Relaxed crystal structures

MgCrAs2 (P-3m1), relaxed in r2SCAN:
{"group": "P-3m1", "cell": {"a": 3.733, "c": 6.116}, "sites": [["Cr", "1a", 0, 0, 0], ["Mg", "1b", 0, 0, 0.5], ["As", "2d", "1/3", "2/3", 0.2201]]}
